Relaxed surfaces of Si7Ge (I-42m)

Miller indices refer to the conventional cell with roughly a = 5.4 Å, c = 10.9 Å. A slab's termination, or an adsorbate's site, needn't be the most stable one. Unless it was free, the lattice is the bulk crystal's, which may come from another functional.

A (001) slab (3 Ge and 21 Si atoms), relaxed in r2SCAN+rVV10 with the first 8 atoms held:
24
Lattice="5.459 0 0 0 5.459 0 0 0 28.8991" pbc="T T F"
Ge 0 0 12.409
Si 2.73 2.73 12.409
Si 1.383 1.383 13.787
Si 4.076 4.076 13.787
Si 2.73 0 15.139
Si 0 2.73 15.139
Si 4.113 1.346 16.49
Si 1.346 4.113 16.49
Ge 2.335 3.124 6.746
Si 0.69 4.769 7.556
Si 1.412 1.413 8.281
Si 4.046 4.047 8.281
Si 2.797 0.039 9.668
Si 5.42 2.662 9.668
Si 1.385 4.074 10.979
Si 4.074 1.385 11.083
Si 0 0 17.809
Ge 2.731 2.728 17.935
Si 1.27 1.296 19.266
Si 4.163 4.189 19.266
Si 0.053 2.785 20.65
Si 2.674 5.406 20.65
Si 3.391 2.068 21.378
Si 1.819 3.64 21.99

A (112) slab (4 Ge and 28 Si atoms), relaxed in r2SCAN+rVV10 with the first 16 atoms held:
32
Lattice="6.686 0 0 0 7.7202 0 0 0 24.1567" pbc="T T F"
Si 6.682 0 10.144
Si 3.332 1.904 10.107
Si 0.026 3.86 10.102
Si 3.332 5.816 10.107
Si 4.457 0 10.903
Si 1.114 1.93 10.903
Ge 4.457 3.86 10.903
Si 1.114 5.79 10.903
Si 4.483 0 13.254
Si 1.103 1.956 13.259
Si 4.453 3.86 13.296
Si 1.103 5.764 13.259
Ge 2.229 0 14.055
Si 5.572 1.93 14.055
Si 2.229 3.86 14.055
Si 5.572 5.79 14.055
Si 2.25 3.86 6.648
Si 2.309 0 6.745
Si 5.487 1.969 7.543
Si 5.487 5.752 7.543
Ge 0.098 0 7.678
Si 3.183 1.963 7.727
Si 0.133 3.86 7.703
Si 3.183 5.757 7.727
Si 5.642 2.057 16.443
Si 2.1 3.86 16.444
Si 5.642 5.663 16.443
Si 2.237 0 16.507
Si 6.635 0 16.778
Si 3.37 1.973 16.845
Si 3.37 5.747 16.845
Ge 0.015 3.86 17.706

A (116) slab (7 Ge and 49 Si atoms), relaxed in r2SCAN+rVV10 with the first 20 atoms held:
56
Lattice="7.7202 0 0 0 12.8026 0 0 0 25.4086" pbc="T T F"
Si 0 2.328 11.475
Ge 3.86 2.328 11.475
Si 1.93 8.729 11.475
Si 5.79 8.729 11.475
Si 0 4.638 11.91
Si 3.86 4.685 11.888
Si 1.956 11.051 11.875
Si 5.764 11.051 11.875
Si 1.93 5.237 13.121
Si 5.79 5.237 13.121
Ge 0 11.639 13.121
Si 3.86 11.639 13.121
Si 0 1.193 13.534
Si 1.904 7.56 13.521
Si 5.816 7.56 13.521
Si 3.86 1.146 13.556
Si 1.93 1.746 14.767
Si 5.79 1.746 14.767
Si 0 8.147 14.767
Ge 3.86 8.147 14.767
Si 3.884 1.243 7.055
Si 7.689 1.264 7.052
Si 1.936 2.342 7.796
Si 5.776 2.396 7.945
Ge 3.126 9.793 8.448
Si 0.008 12.109 8.533
Si 0.804 9.884 8.607
Si 3.836 12.135 8.56
Si 5.757 4.52 8.915
Si 1.948 4.355 8.986
Si 3.832 5.643 9.711
Ge 0.014 5.658 9.695
Si 5.791 12.261 9.863
Si 1.914 12.365 9.904
Si 0.026 8.192 10.144
Si 1.903 2.04 10.188
Si 3.83 8.125 10.155
Si 5.816 1.79 10.262
Si 1.978 4.04 15.113
Si 5.727 4.046 15.113
Si 3.858 10.587 15.238
Si 7.7 10.529 15.317
Ge 7.71 4.429 16.398
Si 3.853 4.29 16.483
Si 5.751 11.228 16.538
Si 1.915 11.299 16.506
Si 5.694 0.85 16.942
Si 3.762 6.644 16.905
Si 0.013 6.925 16.87
Si 2.033 0.892 16.959
Si 7.71 1.991 17.245
Si 5.659 7.789 17.53
Si 2.807 9.6 17.826
Ge 3.875 2.175 18.069
Si 1.946 7.514 18.101
Si 5.09 9.83 18.346

A (114) slab (5 Ge and 35 Si atoms), relaxed in r2SCAN+rVV10 with the first 16 atoms held:
40
Lattice="7.7202 0 0 3.8601 9.4554 0 0 0 23.9329" pbc="T T F"
Si 1.93 0 10.297
Si 5.79 0 10.297
Si 1.904 2.356 10.286
Si 5.816 2.356 10.286
Ge 3.86 3.152 11.411
Si 7.72 3.152 11.411
Si 3.86 5.545 11.407
Si 7.72 5.502 11.437
Si 5.79 6.304 12.526
Si 9.65 6.304 12.526
Si 5.816 8.66 12.515
Si 9.624 8.66 12.515
Ge 0 0 13.64
Si 3.86 0 13.64
Si 7.72 2.393 13.636
Si 3.86 2.351 13.666
Si 3.826 2.432 6.767
Ge 4.466 9.37 6.877
Si 2.938 0.462 7.468
Si 7.737 2.111 7.516
Si 5.731 5.501 7.748
Si 1.989 3.209 8.026
Si 5.7 3.137 8.055
Si 9.661 5.45 8.562
Si 3.99 6.319 9.139
Ge 7.536 6.28 9.119
Si 3.885 8.679 9.176
Si 7.729 8.663 9.176
Si 5.779 3.217 14.739
Si 1.907 3.167 14.759
Si 9.514 5.521 14.788
Si 5.946 5.564 14.795
Si 3.853 6.351 15.386
Si 7.782 8.7 15.874
Si 3.763 8.578 15.978
Ge 7.727 6.28 16.282
Si 1.872 0.244 16.42
Si 6.698 1.924 16.433
Si 1.253 2.377 16.906
Si 9.643 9.43 17.165
